Relaxed structures: P-3m1 PdTe2(0001) on P6322 BaAl2O4(0001)

7 cells of PdTe2(0001) on 4 of BaAl2O4(0001), with [1-540] along [11-20]; the film is strained by −3.4% and −3.4% in the plane and +4.7% along its normal. The learned potential PET-MAD placed the film on the substrate, for up to three pairs of terminations. DFT then relaxed up to 6 Å on each side of the interface, with the rest of the substrate held and the rest of the film rigid, and the same atoms of each slab alone.

The interface (40 Al, 20 Ba, 80 O, 21 Pd and 42 Te atoms), relaxed in r2SCAN+rVV10:
203
Lattice="10.3668 0 0 -5.1834 8.9779 0 0 0 50.4" pbc="T T F"
O 2.599 1.495 6.821
O 7.783 1.495 6.821
O 0.008 5.984 6.821
O 5.191 5.984 6.821
Ba 5.179 -0.001 7.08
Ba 10.362 -0.001 7.08
Ba 2.587 4.488 7.08
Ba 7.77 4.488 7.08
Al 2.592 1.497 8.551
Al 7.775 1.497 8.551
Al 0 5.986 8.551
Al 5.183 5.986 8.551
O 3.359 0.008 9.136
O 8.542 0.008 9.136
O 0.914 1.577 9.127
O 6.098 1.577 9.127
O 3.496 2.909 9.133
O 8.68 2.909 9.133
O 0.767 4.497 9.136
O 5.95 4.497 9.136
O -1.678 6.066 9.127
O 3.506 6.066 9.127
O 0.904 7.398 9.133
O 6.088 7.398 9.133
Al -0.001 2.993 9.611
Al 5.182 2.993 9.611
Al -2.593 7.482 9.611
Al 2.591 7.482 9.611
Ba -0.001 0.001 11.35
Ba 5.183 0.001 11.35
O 0 2.989 11.351
O 5.184 2.989 11.351
Ba -2.593 4.49 11.35
Ba 2.591 4.49 11.35
O -2.591 7.478 11.351
O 2.592 7.478 11.351
Al 0 2.993 13.092
Al 5.183 2.993 13.092
Al -2.592 7.482 13.092
Al 2.592 7.482 13.092
O 1.823 0 13.569
O 7.006 0 13.569
O -0.911 1.579 13.569
O 4.272 1.579 13.569
O 1.68 2.91 13.569
O 6.864 2.91 13.569
O -0.769 4.489 13.569
O 4.415 4.489 13.569
O -3.503 6.068 13.569
O 1.68 6.068 13.569
O -0.911 7.399 13.569
O 4.272 7.399 13.569
Al 2.592 1.496 14.047
Al 7.775 1.496 14.047
Al 0 5.985 14.047
Al 5.183 5.985 14.047
Ba 0 0 15.786
Ba 5.183 0 15.786
O 2.592 1.496 15.786
O 7.775 1.496 15.786
Ba -2.592 4.489 15.786
Ba 2.592 4.489 15.786
O 0 5.985 15.786
O 5.183 5.985 15.786
Al 2.592 1.496 17.525
Al 7.775 1.496 17.525
Al 0 5.985 17.525
Al 5.183 5.985 17.525
O 3.361 0 18.003
O 8.544 0 18.003
O 0.911 1.579 18.003
O 6.095 1.579 18.003
O -1.68 2.91 18.003
O 3.503 2.91 18.003
O 0.769 4.489 18.003
O 5.952 4.489 18.003
O -1.68 6.068 18.003
O 3.503 6.068 18.003
O -4.272 7.399 18.003
O 0.911 7.399 18.003
Al 0 2.993 18.48
Al 5.183 2.993 18.48
Al -2.592 7.482 18.48
Al 2.592 7.482 18.48
Ba 0 0 20.219
Ba 5.183 0 20.219
O 0 2.993 20.219
O 5.183 2.993 20.219
Ba -2.592 4.489 20.219
Ba 2.592 4.489 20.219
O -2.592 7.482 20.219
O 2.592 7.482 20.219
Al 0 2.993 21.959
Al 5.183 2.993 21.959
Al -2.592 7.482 21.959
Al 2.592 7.482 21.959
O 1.823 0 22.436
O 7.006 0 22.436
O -0.911 1.579 22.436
O 4.272 1.579 22.436
O 1.68 2.91 22.436
O 6.864 2.91 22.436
O -0.769 4.489 22.436
O 4.415 4.489 22.436
O -3.503 6.068 22.436
O 1.68 6.068 22.436
O -0.911 7.399 22.436
O 4.272 7.399 22.436
Al 2.589 1.507 22.912
Al 7.786 1.493 22.913
Al -0.007 5.977 22.913
Al 5.184 5.985 22.92
Ba 5.179 0.005 24.621
O 7.902 1.457 24.649
O 2.565 1.622 24.649
Ba 2.593 4.504 24.663
Ba 7.76 4.493 24.665
O -0.084 5.888 24.651
O 5.189 5.981 24.666
Ba -5.181 8.973 24.664
Al 2.599 1.526 26.387
Al 7.785 1.482 26.386
Al -0.029 5.99 26.389
Al 5.179 5.993 26.419
O 6.078 1.622 26.646
O 0.935 7.404 26.66
O -1.846 8.963 26.668
O 0.929 1.613 26.878
O 3.52 2.889 26.94
O 8.69 2.888 26.882
O 0.731 4.509 26.909
O 5.923 4.491 26.88
O -1.673 6.112 26.926
O 3.5 6.104 26.851
O -4.259 7.394 26.861
O 8.497 0.006 26.951
Al -0.006 3.002 27.097
Al 5.201 2.982 27.153
Al -2.594 7.52 27.155
Al 2.556 7.478 27.157
Te 9.642 0.857 29.885
Te 5.879 2.223 29.907
Te 2.21 3.443 29.888
Te -1.516 4.695 29.89
Te 5.172 5.994 29.928
Te 1.564 7.279 29.895
Te -2.28 8.475 29.9
Pd 7.405 0.452 31.328
Pd 3.663 1.715 31.327
Pd -0.756 6.824 31.331
Pd -0.02 2.999 31.358
Pd 6.642 4.301 31.387
Pd 2.951 5.555 31.376
Pd -4.476 8.121 31.38
Te 5.159 0.002 32.766
Te 1.452 1.293 32.772
Te 8.123 2.568 32.776
Te 4.401 3.835 32.771
Te 0.703 5.13 32.771
Te -2.977 6.421 32.779
Te 3.666 7.71 32.768
Te 9.61 0.922 35.265
Te 5.908 2.204 35.265
Te 2.205 3.487 35.265
Te -1.497 4.769 35.265
Te 5.167 6.052 35.265
Te 1.465 7.335 35.265
Te -2.238 8.617 35.265
Pd 7.388 0.493 36.716
Pd 3.686 1.775 36.716
Pd -0.017 3.058 36.716
Pd 6.648 4.34 36.716
Pd 2.945 5.623 36.716
Pd -0.757 6.906 36.716
Pd -4.459 8.188 36.716
Te 5.167 0.065 38.169
Te 1.465 1.347 38.169
Te 8.129 2.63 38.169
Te 4.427 3.912 38.169
Te 0.724 5.195 38.169
Te -2.978 6.478 38.169
Te 3.686 7.76 38.169
Te 9.61 0.927 40.699
Te 5.907 2.209 40.699
Te 2.205 3.492 40.699
Te -1.498 4.775 40.699
Te 5.167 6.057 40.699
Te 1.464 7.34 40.699
Te -2.238 8.622 40.699
Pd 7.389 0.499 42.127
Pd 3.686 1.782 42.127
Pd -0.016 3.064 42.127
Pd 6.648 4.347 42.127
Pd 2.946 5.629 42.127
Pd -0.757 6.912 42.127
Pd -4.459 8.194 42.127
Te 5.166 0.071 43.586
Te 1.464 1.354 43.586
Te 8.129 2.636 43.586
Te 4.426 3.919 43.586
Te 0.724 5.202 43.586
Te -2.979 6.484 43.586
Te 3.686 7.767 43.586

The strained slab of P-3m1 PdTe2(0001) alone (21 Pd and 42 Te atoms), relaxed in r2SCAN+rVV10:
63
Lattice="10.3668 0 0 -5.1834 8.9779 0 0 0 26.88" pbc="T T F"
Te 9.614 0.863 6.571
Te 5.912 2.146 6.571
Te 2.21 3.428 6.571
Te -1.493 4.711 6.571
Te 5.172 5.993 6.571
Te 1.469 7.276 6.571
Te -2.233 8.559 6.571
Pd 7.392 0.436 8.03
Pd 3.69 1.718 8.03
Pd -0.013 3.001 8.03
Pd 6.652 4.284 8.03
Pd 2.949 5.566 8.03
Pd -0.753 6.849 8.03
Pd -4.455 8.131 8.03
Te 5.17 0.008 9.457
Te 1.468 1.29 9.457
Te 8.132 2.573 9.457
Te 4.429 3.856 9.457
Te 0.727 5.138 9.457
Te -2.975 6.421 9.457
Te 3.689 7.703 9.457
Te 9.616 0.864 11.988
Te 5.913 2.146 11.988
Te 2.211 3.429 11.988
Te -1.492 4.711 11.988
Te 5.173 5.994 11.988
Te 1.47 7.276 11.988
Te -2.232 8.559 11.988
Pd 7.394 0.435 13.44
Pd 3.691 1.717 13.44
Pd -0.011 3 13.44
Pd 6.653 4.282 13.44
Pd 2.951 5.565 13.44
Pd -0.752 6.848 13.44
Pd -4.454 8.13 13.44
Te 5.173 0.007 14.892
Te 1.47 1.289 14.892
Te 8.135 2.572 14.892
Te 4.432 3.854 14.892
Te 0.73 5.137 14.892
Te -2.973 6.419 14.892
Te 3.692 7.702 14.892
Te 9.615 0.869 17.423
Te 5.913 2.151 17.423
Te 2.21 3.434 17.423
Te -1.492 4.717 17.423
Te 5.172 5.999 17.423
Te 1.47 7.282 17.423
Te -2.233 8.564 17.423
Pd 7.394 0.441 18.851
Pd 3.691 1.724 18.851
Pd -0.011 3.006 18.851
Pd 6.653 4.289 18.851
Pd 2.951 5.571 18.851
Pd -0.751 6.854 18.851
Pd -4.454 8.136 18.851
Te 5.172 0.013 20.309
Te 1.47 1.296 20.309
Te 8.134 2.578 20.309
Te 4.432 3.861 20.309
Te 0.729 5.144 20.309
Te -2.973 6.426 20.309
Te 3.691 7.709 20.309

The interface (40 Al, 20 Ba, 80 O, 21 Pd and 42 Te atoms), relaxed in r2SCAN+rVV10:
203
Lattice="10.3668 0 0 -5.1834 8.9779 0 0 0 50.4" pbc="T T F"
Al 2.585 1.495 6.785
Al 7.768 1.495 6.785
Al -0.007 5.984 6.785
Al 5.177 5.984 6.785
O 3.333 0.004 7.003
O 8.517 0.004 7.003
O 0.919 1.592 6.996
O 6.102 1.592 6.996
O 3.5 2.888 7.016
O 8.683 2.888 7.016
O 0.742 4.493 7.003
O 5.925 4.493 7.003
O -1.673 6.081 6.996
O 3.511 6.081 6.996
O 0.908 7.376 7.016
O 6.091 7.376 7.016
Al -0.005 2.991 7.436
Al 5.178 2.991 7.436
Al -2.597 7.48 7.436
Al 2.587 7.48 7.436
Ba 5.179 -0.001 9.169
Ba 10.362 -0.001 9.169
O 0.004 2.99 9.185
O 5.188 2.99 9.185
Ba 2.587 4.488 9.169
Ba 7.771 4.488 9.169
O -2.587 7.479 9.185
O 2.596 7.479 9.185
Al 0 2.993 10.924
Al 5.183 2.993 10.924
Al -2.592 7.482 10.924
Al 2.592 7.482 10.924
O 1.823 0 11.401
O 7.006 0 11.401
O -0.911 1.579 11.401
O 4.272 1.579 11.401
O 1.68 2.91 11.401
O 6.864 2.91 11.401
O -0.769 4.489 11.401
O 4.415 4.489 11.401
O -3.503 6.068 11.401
O 1.68 6.068 11.401
O -0.911 7.399 11.401
O 4.272 7.399 11.401
Al 2.592 1.496 11.879
Al 7.775 1.496 11.879
Al 0 5.985 11.879
Al 5.183 5.985 11.879
Ba 0 0 13.618
Ba 5.183 0 13.618
O 2.592 1.496 13.618
O 7.775 1.496 13.618
Ba -2.592 4.489 13.618
Ba 2.592 4.489 13.618
O 0 5.985 13.618
O 5.183 5.985 13.618
Al 2.592 1.496 15.357
Al 7.775 1.496 15.357
Al 0 5.985 15.357
Al 5.183 5.985 15.357
O 3.361 0 15.835
O 8.544 0 15.835
O 0.911 1.579 15.835
O 6.095 1.579 15.835
O -1.68 2.91 15.835
O 3.503 2.91 15.835
O 0.769 4.489 15.835
O 5.952 4.489 15.835
O -1.68 6.068 15.835
O 3.503 6.068 15.835
O -4.272 7.399 15.835
O 0.911 7.399 15.835
Al 0 2.993 16.312
Al 5.183 2.993 16.312
Al -2.592 7.482 16.312
Al 2.592 7.482 16.312
Ba 0 0 18.051
Ba 5.183 0 18.051
O 0 2.993 18.051
O 5.183 2.993 18.051
Ba -2.592 4.489 18.051
Ba 2.592 4.489 18.051
O -2.592 7.482 18.051
O 2.592 7.482 18.051
Al 0 2.993 19.791
Al 5.183 2.993 19.791
Al -2.592 7.482 19.791
Al 2.592 7.482 19.791
O 1.823 0 20.268
O 7.006 0 20.268
O -0.911 1.579 20.268
O 4.272 1.579 20.268
O 1.68 2.91 20.268
O 6.864 2.91 20.268
O -0.769 4.489 20.268
O 4.415 4.489 20.268
O -3.503 6.068 20.268
O 1.68 6.068 20.268
O -0.911 7.399 20.268
O 4.272 7.399 20.268
Al 2.592 1.496 20.746
Al 7.775 1.496 20.746
Al 0 5.985 20.746
Al 5.183 5.985 20.746
Ba -2.591 4.489 22.427
Ba 0.009 0.002 22.475
Ba 5.176 0.007 22.476
O 2.592 1.493 22.498
O 7.617 1.472 22.481
Ba 2.59 4.478 22.479
O 0.095 5.864 22.482
O 5.236 6.136 22.48
Al 7.747 1.522 24.215
Al -0.008 5.948 24.216
Al 5.218 5.994 24.212
Al 2.592 1.495 24.253
O -1.634 2.936 24.515
O 5.955 4.434 24.503
O -1.724 6.093 24.528
O 8.538 0.004 24.631
O 3.51 6.071 24.635
O 0.909 7.393 24.633
O 0.914 1.585 24.738
O 3.507 2.904 24.736
O -1.833 8.975 24.743
O 6.138 1.61 24.921
O 0.722 4.51 24.917
O 6.098 7.344 24.915
Al 2.59 7.483 25.165
Al -0.044 2.958 25.288
Al 5.175 3.053 25.285
Al -2.543 7.459 25.293
Ba 7.772 4.482 26.604
Ba 10.152 0.046 26.761
Ba 2.752 4.659 26.776
Ba 0.057 8.759 26.769
O 2.587 7.486 26.908
O -0.411 2.72 26.982
O 5.153 3.499 26.973
O -2.171 7.269 26.992
Te 6.862 0.698 29.945
Te 0.228 1.976 29.915
Te 3.899 3.138 29.939
Te 0.892 5.761 29.914
Te 4.657 7.046 29.923
Te -2.106 8.389 29.891
Te 7.571 4.494 30.065
Pd 9.081 0.239 31.373
Pd 2.393 1.515 31.444
Pd 6.093 2.785 31.45
Pd -0.555 4.081 31.426
Pd 3.135 5.351 31.36
Pd -3.528 6.668 31.421
Pd 0.161 7.943 31.352
Te 4.611 1.065 32.829
Te 8.338 2.365 32.838
Te 1.673 3.682 32.82
Te 5.337 4.954 32.827
Te -1.3 6.251 32.818
Te 2.388 7.512 32.791
Te -4.289 8.807 32.821
Te 6.791 0.629 35.309
Te 0.126 1.912 35.309
Te 3.829 3.195 35.309
Te 7.531 4.477 35.309
Te 0.867 5.76 35.309
Te 4.569 7.042 35.309
Te -2.095 8.325 35.309
Pd 9.011 0.202 36.76
Pd 2.346 1.485 36.76
Pd 6.049 2.768 36.76
Pd -0.616 4.05 36.76
Pd 3.087 5.333 36.76
Pd -3.577 6.615 36.76
Pd 0.125 7.898 36.76
Te 4.568 1.058 38.212
Te 8.27 2.341 38.212
Te 1.606 3.623 38.212
Te 5.308 4.906 38.212
Te -1.356 6.188 38.212
Te 2.346 7.471 38.212
Te -4.318 8.753 38.212
Te 6.795 0.627 40.743
Te 0.131 1.909 40.743
Te 3.833 3.192 40.743
Te 7.536 4.474 40.743
Te 0.871 5.757 40.743
Te 4.574 7.039 40.743
Te -2.091 8.322 40.743
Pd 9.016 0.199 42.171
Pd 2.352 1.482 42.171
Pd 6.054 2.765 42.171
Pd -0.61 4.047 42.171
Pd 3.092 5.33 42.171
Pd -3.572 6.612 42.171
Pd 0.13 7.895 42.171
Te 4.573 1.054 43.63
Te 8.275 2.337 43.63
Te 1.611 3.619 43.63
Te 5.313 4.902 43.63
Te -1.351 6.184 43.63
Te 2.352 7.467 43.63
Te -4.313 8.749 43.63
